Relaxed structures: I4/mmm ZrH2(101) on P-4m2 Si3Ge(210) [diamond structure (310)]

10 cells of ZrH2(101) on 2 of Si3Ge(210), with [10-1] along [001]; the film is strained by −1.4% and −2.9% in the plane and +2.0% along its normal. The learned potential PET-MAD placed the film on the substrate, for up to three pairs of terminations. DFT then relaxed up to 6 Å on each side of the interface, with the rest of the substrate held and the rest of the film rigid, and the same atoms of each slab alone.

The interface (26 Ge, 92 H, 78 Si and 40 Zr atoms), relaxed in r2SCAN+rVV10:
236
Lattice="5.496 0 0 0 17.2986 0 0 0 48" pbc="T T F"
H 2.479 3.709 6.761
H 2.479 12.359 6.761
H 4.026 5.462 7.193
H 4.026 14.111 7.193
H 0.542 6.645 7.648
H 0.542 15.294 7.648
H 1.049 2.549 7.731
H 1.049 11.198 7.731
H 4.925 0.759 7.843
Si 2.993 4.599 7.831
H 4.925 9.408 7.843
Si 2.993 13.249 7.831
H 3.539 8.232 8.533
H 3.539 16.881 8.533
Ge 0.106 1.829 8.685
Si 1.391 6.06 8.727
Ge 0.106 10.479 8.685
Si 1.391 14.709 8.727
Si 4.093 3.449 9.56
Si 4.093 12.098 9.56
Si 2.689 7.753 9.654
Si 2.689 16.402 9.654
Si 1.395 0.883 10.447
Ge 0 5.164 10.439
Si 1.395 9.532 10.447
Ge 0 13.814 10.439
Si 2.749 2.6 11.299
Si 4.098 6.901 11.321
Si 2.749 11.25 11.299
Si 4.098 15.55 11.321
Ge 5.485 0.002 12.168
Si 1.411 4.33 12.173
Ge 5.485 8.652 12.168
Si 1.411 12.979 12.173
Si 4.085 1.734 13.034
Si 2.752 6.053 13.047
Si 4.085 10.383 13.034
Si 2.752 14.702 13.047
Ge 0 3.46 13.901
Si 1.401 7.784 13.901
Ge 0 12.109 13.901
Si 1.401 16.434 13.901
Si 2.748 0.865 14.766
Si 4.095 5.19 14.766
Si 2.748 9.514 14.766
Si 4.095 13.839 14.766
Si 1.401 2.595 15.631
Ge 0 6.919 15.631
Si 1.401 11.244 15.631
Ge 0 15.569 15.631
Si 4.095 0 16.496
Si 2.748 4.325 16.496
Si 4.095 8.649 16.496
Si 2.748 12.974 16.496
Ge 0 1.73 17.361
Si 1.401 6.054 17.361
Ge 0 10.379 17.361
Si 1.401 14.704 17.361
Si 4.095 3.46 18.226
Si 2.748 7.784 18.226
Si 4.095 12.109 18.226
Si 2.748 16.434 18.226
Si 1.401 0.865 19.091
Ge 0 5.19 19.091
Si 1.401 9.514 19.091
Ge 0 13.839 19.091
Si 2.748 2.595 19.956
Si 4.095 6.919 19.956
Si 2.748 11.244 19.956
Si 4.095 15.569 19.956
Ge 0 0 20.821
Si 1.401 4.325 20.821
Ge 0 8.649 20.821
Si 1.401 12.974 20.821
Si 4.095 1.73 21.686
Si 2.748 6.054 21.686
Si 4.095 10.379 21.686
Si 2.748 14.704 21.686
Ge 0 3.46 22.551
Si 1.401 7.784 22.551
Ge 0 12.109 22.551
Si 1.401 16.434 22.551
Si 2.748 0.865 23.416
Si 4.095 5.19 23.416
Si 2.748 9.514 23.416
Si 4.095 13.839 23.416
Si 1.401 2.595 24.28
Ge 0 6.919 24.28
Si 1.401 11.244 24.28
Ge 0 15.569 24.28
Si 4.136 0.003 25.131
Si 2.723 4.337 25.135
Si 2.672 13.033 25.087
Si 4.09 8.629 25.184
Ge 0.029 1.758 26.027
Ge 5.447 10.414 26.011
Si 1.413 6.082 26.053
Si 1.344 14.707 26.096
Si 4.111 3.525 26.84
Si 4.013 12.236 26.791
Si 2.835 16.372 26.835
Si 2.854 7.715 27.008
Si 1.61 0.859 27.607
Si 1.437 9.463 27.644
Ge 5.465 5.257 27.766
Ge 5.3 13.958 27.885
Si 2.508 11.407 28.383
Si 2.897 2.569 28.609
Si 3.914 15.721 28.852
Si 3.99 6.774 28.99
Ge 0.284 17.18 29.268
Si 1.155 3.989 29.395
Ge 0.108 8.696 29.451
Si 0.655 12.369 29.539
Si 4.317 10.72 29.596
Si 4.928 2.189 29.919
H 1.882 7.182 31.032
H 1.974 14.216 30.963
H 2.098 0.503 31.12
H 4.814 5.379 31.113
H 1.864 10.636 31.168
H 4.789 16.001 31.342
H 2.103 3.686 31.37
H 4.652 12.505 31.441
Zr 2.871 5.515 31.568
Zr 2.86 15.922 31.584
H 4.607 8.917 31.664
Zr 2.74 12.407 31.656
Zr 0.089 14.202 31.733
Zr 0.021 7.199 31.799
Zr 2.709 8.93 31.779
Zr 0.221 0.406 31.922
Zr 0.007 10.695 31.897
Zr 3.05 2.074 31.979
Zr 0.213 3.78 31.956
H 3.607 7.186 32.538
H 3.645 14.186 32.47
H 3.753 0.237 32.591
H 1.174 2.074 32.648
H 3.761 3.913 32.617
H 1.032 5.546 32.573
H 0.869 8.933 32.627
H 3.568 10.698 32.605
H 0.909 12.466 32.602
H 1.022 15.899 32.556
H 4.835 2.075 32.96
H 2.74 12.445 33.823
H 0.019 14.159 33.832
H 2.785 5.527 33.87
H 5.493 7.255 33.9
H 2.718 8.981 33.87
H 2.798 15.888 33.862
H 0.064 0.289 34.021
H 2.833 2.064 34.016
H 0.072 3.826 34.039
H 5.456 10.714 33.971
Zr 3.596 7.261 34.629
Zr 3.617 14.154 34.599
Zr 3.642 0.276 34.708
Zr 0.92 2.06 34.73
Zr 3.644 3.848 34.718
Zr 0.911 5.553 34.676
Zr 0.839 8.986 34.689
Zr 3.554 10.72 34.657
Zr 0.856 12.443 34.656
Zr 0.909 15.859 34.654
H 1.716 0.3 35.439
H 4.474 2.059 35.44
H 1.72 3.813 35.438
H 4.471 5.57 35.423
H 1.7 7.277 35.431
H 4.409 8.992 35.419
H 1.659 10.714 35.437
H 4.426 12.435 35.412
H 1.717 14.146 35.417
H 4.473 15.848 35.411
H 3.445 0.329 36.777
H 0.697 2.059 36.777
H 3.445 3.789 36.777
H 0.697 5.519 36.777
H 3.445 7.249 36.777
H 0.697 8.979 36.777
H 3.445 10.709 36.777
H 0.697 12.438 36.777
H 3.445 14.168 36.777
H 0.697 15.898 36.777
Zr 1.53 0.329 37.504
Zr 4.278 2.059 37.504
Zr 1.53 3.789 37.504
Zr 4.278 5.519 37.504
Zr 1.53 7.248 37.504
Zr 4.278 8.978 37.504
Zr 1.53 10.708 37.504
Zr 4.278 12.438 37.504
Zr 1.53 14.168 37.504
Zr 4.278 15.898 37.504
H 5.103 0.329 38.303
H 2.355 2.059 38.303
H 5.103 3.789 38.303
H 2.355 5.519 38.303
H 5.103 7.249 38.303
H 2.355 8.978 38.303
H 5.103 10.708 38.303
H 2.355 12.438 38.303
H 5.103 14.168 38.303
H 2.355 15.898 38.303
H 1.305 0.324 39.641
H 4.053 2.053 39.641
H 1.305 3.783 39.641
H 4.053 5.513 39.641
H 1.305 7.243 39.641
H 4.053 8.973 39.641
H 1.305 10.703 39.641
H 4.053 12.432 39.641
H 1.305 14.162 39.641
H 4.053 15.892 39.641
Zr 4.876 0.322 40.35
Zr 2.128 2.051 40.35
Zr 4.876 3.781 40.35
Zr 2.128 5.511 40.35
Zr 4.876 7.241 40.35
Zr 2.128 8.971 40.35
Zr 4.876 10.701 40.35
Zr 2.128 12.431 40.35
Zr 4.876 14.161 40.35
Zr 2.128 15.89 40.35
H 2.997 0.326 41.255
H 0.249 2.056 41.255
H 2.997 3.786 41.255
H 0.249 5.516 41.255
H 2.997 7.246 41.255
H 0.249 8.976 41.255
H 2.997 10.705 41.255
H 0.249 12.435 41.255
H 2.997 14.165 41.255
H 0.249 15.895 41.255

The strained slab of I4/mmm ZrH2(101) alone (80 H and 40 Zr atoms), relaxed in r2SCAN+rVV10:
120
Lattice="5.496 0 0 0 17.2986 0 0 0 24" pbc="T T F"
H 2.253 0.361 6.86
H 5.002 2.091 6.86
H 2.253 3.82 6.861
H 5.001 5.55 6.861
H 2.254 7.28 6.861
H 5.002 9.01 6.861
H 2.254 10.74 6.861
H 5.002 12.47 6.861
H 2.253 14.199 6.861
H 5.001 15.929 6.861
Zr 0.375 0.361 7.766
Zr 3.124 2.091 7.766
Zr 0.375 3.821 7.766
Zr 3.123 5.55 7.766
Zr 0.376 7.28 7.766
Zr 3.124 9.01 7.766
Zr 0.377 10.74 7.766
Zr 3.124 12.47 7.766
Zr 0.375 14.2 7.766
Zr 3.123 15.93 7.766
H 3.945 0.361 8.458
H 1.197 2.091 8.458
H 3.945 3.821 8.458
H 1.197 5.55 8.459
H 3.945 7.28 8.459
H 1.198 9.01 8.458
H 3.946 10.74 8.458
H 1.197 12.47 8.458
H 3.945 14.2 8.458
H 1.197 15.93 8.458
H 0.156 0.361 9.788
H 2.904 2.091 9.789
H 0.157 3.821 9.789
H 2.904 5.551 9.789
H 0.156 7.281 9.789
H 2.904 9.011 9.789
H 0.156 10.741 9.789
H 2.904 12.471 9.789
H 0.156 14.2 9.789
H 2.904 15.93 9.789
Zr 3.716 0.362 10.58
Zr 0.968 2.091 10.58
Zr 3.716 3.821 10.58
Zr 0.968 5.551 10.58
Zr 3.716 7.281 10.58
Zr 0.968 9.011 10.58
Zr 3.716 10.741 10.58
Zr 0.968 12.471 10.58
Zr 3.716 14.201 10.58
Zr 0.968 15.93 10.58
H 1.79 0.362 11.322
H 4.538 2.091 11.322
H 1.79 3.821 11.322
H 4.538 5.551 11.322
H 1.79 7.281 11.322
H 4.538 9.011 11.322
H 1.79 10.741 11.322
H 4.538 12.471 11.322
H 1.79 14.2 11.322
H 4.538 15.93 11.322
H 3.452 0.361 12.662
H 0.704 2.091 12.662
H 3.452 3.821 12.662
H 0.704 5.551 12.662
H 3.452 7.281 12.662
H 0.704 9.011 12.662
H 3.452 10.741 12.662
H 0.704 12.47 12.662
H 3.452 14.2 12.662
H 0.704 15.93 12.662
Zr 1.537 0.361 13.388
Zr 4.285 2.091 13.388
Zr 1.537 3.821 13.388
Zr 4.285 5.551 13.388
Zr 1.537 7.281 13.388
Zr 4.285 9.01 13.388
Zr 1.537 10.74 13.388
Zr 4.285 12.47 13.388
Zr 1.537 14.2 13.388
Zr 4.285 15.93 13.388
H 5.11 0.361 14.188
H 2.362 2.091 14.188
H 5.11 3.821 14.188
H 2.362 5.551 14.188
H 5.11 7.281 14.188
H 2.362 9.011 14.188
H 5.11 10.74 14.188
H 2.362 12.47 14.188
H 5.11 14.2 14.188
H 2.362 15.93 14.188
H 1.313 0.356 15.526
H 4.061 2.086 15.526
H 1.313 3.815 15.526
H 4.061 5.545 15.526
H 1.313 7.275 15.526
H 4.061 9.005 15.526
H 1.313 10.735 15.526
H 4.061 12.465 15.526
H 1.313 14.194 15.526
H 4.061 15.924 15.526
Zr 4.883 0.354 16.235
Zr 2.135 2.084 16.235
Zr 4.883 3.813 16.235
Zr 2.135 5.543 16.235
Zr 4.883 7.273 16.235
Zr 2.135 9.003 16.235
Zr 4.883 10.733 16.235
Zr 2.135 12.463 16.235
Zr 4.883 14.193 16.235
Zr 2.135 15.922 16.235
H 3.004 0.358 17.14
H 0.256 2.088 17.14
H 3.004 3.818 17.14
H 0.256 5.548 17.14
H 3.004 7.278 17.14
H 0.256 9.008 17.14
H 3.004 10.737 17.14
H 0.256 12.467 17.14
H 3.004 14.197 17.14
H 0.256 15.927 17.14
